Relaxed point defects in AgOsO3 (R-3c)

Each is one defect in a periodic cell, named by the atoms that it adds and removes. Nearby atoms may have rearranged, and its site needn't be the most stable one. Unless it was free, the lattice is the bulk crystal's, which may come from another functional.

One O vacancy (Ag16O47Os16), relaxed in r2SCAN:
79
Lattice="5.421 9.3895 0 5.421 -9.3895 0 0 25.0386 -8.8761" pbc="T T T"
Os 0.013 25.039 -8.873
O 6.964 15.158 -7.754
Ag 2.733 17.193 -7.754
O 5.062 17.209 -7.758
O 6.985 19.201 -7.772
O 9.676 19.873 -7.753
O 2.209 21.811 -7.791
Ag 5.435 21.911 -7.772
O 7.751 21.899 -7.76
Ag 10.789 21.91 -7.771
O 9.666 23.942 -7.773
O 4.255 23.956 -7.775
O 6.953 24.577 -7.756
O 6.974 28.569 -7.786
O 4.262 19.9 -7.737
O 5.022 26.583 -7.736
Ag 8.146 17.118 -7.592
Os 0.027 18.775 -6.652
Os 5.436 18.776 -6.652
Os 2.733 23.441 -6.684
Os 2.689 14.096 -6.649
Ag 2.729 10.961 -5.555
O 5.825 10.957 -5.551
O 3.882 12.989 -5.551
O 3.908 22.377 -5.566
O 6.553 23.081 -5.552
O 6.553 8.218 -5.543
O 3.908 8.922 -5.529
O 6.626 13.62 -5.548
O 3.11 15.649 -5.548
Ag 5.452 15.649 -5.548
Ag 10.229 15.649 -5.548
O 6.626 17.678 -5.547
O 3.882 18.309 -5.544
Ag 2.729 20.337 -5.54
O 5.825 20.341 -5.544
Os 2.733 7.857 -4.411
Os 0.027 12.523 -4.443
Os 5.436 12.523 -4.443
Os 2.689 17.202 -4.447
Ag 8.146 14.18 -3.503
O 5.022 4.716 -3.359
O 4.262 11.399 -3.358
O 6.974 2.729 -3.309
O 6.953 6.722 -3.339
O 4.255 7.342 -3.32
O 9.666 7.356 -3.322
Ag 5.435 9.387 -3.323
O 7.751 9.399 -3.335
Ag 10.789 9.388 -3.325
O 2.209 9.487 -3.304
O 9.676 11.426 -3.342
O 6.985 12.097 -3.324
Ag 2.733 14.105 -3.341
O 5.062 14.089 -3.337
O 6.964 16.14 -3.341
Os 2.722 1.578 -2.217
Os 0.013 6.259 -2.222
Os 5.442 6.252 -2.208
Os 2.735 10.97 -2.216
O 6.621 5.114 -1.165
O 3.907 -3.568 -1.075
Ag 2.727 -1.561 -1.118
O 5.826 -1.561 -1.118
O 3.897 0.463 -1.117
O 1.198 1.108 -1.09
O 6.621 1.145 -1.054
Ag 0.027 3.13 -1.11
O 3.104 3.13 -1.11
Ag 5.424 3.13 -1.11
O 8.54 3.13 -1.11
O 1.198 5.152 -1.129
O 3.897 5.797 -1.102
Ag 2.727 7.82 -1.101
O 5.826 7.821 -1.101
O 3.907 9.828 -1.144
Os 2.735 -4.711 -0.003
Os 5.442 0.007 -0.011
Os 2.722 4.682 -0.002
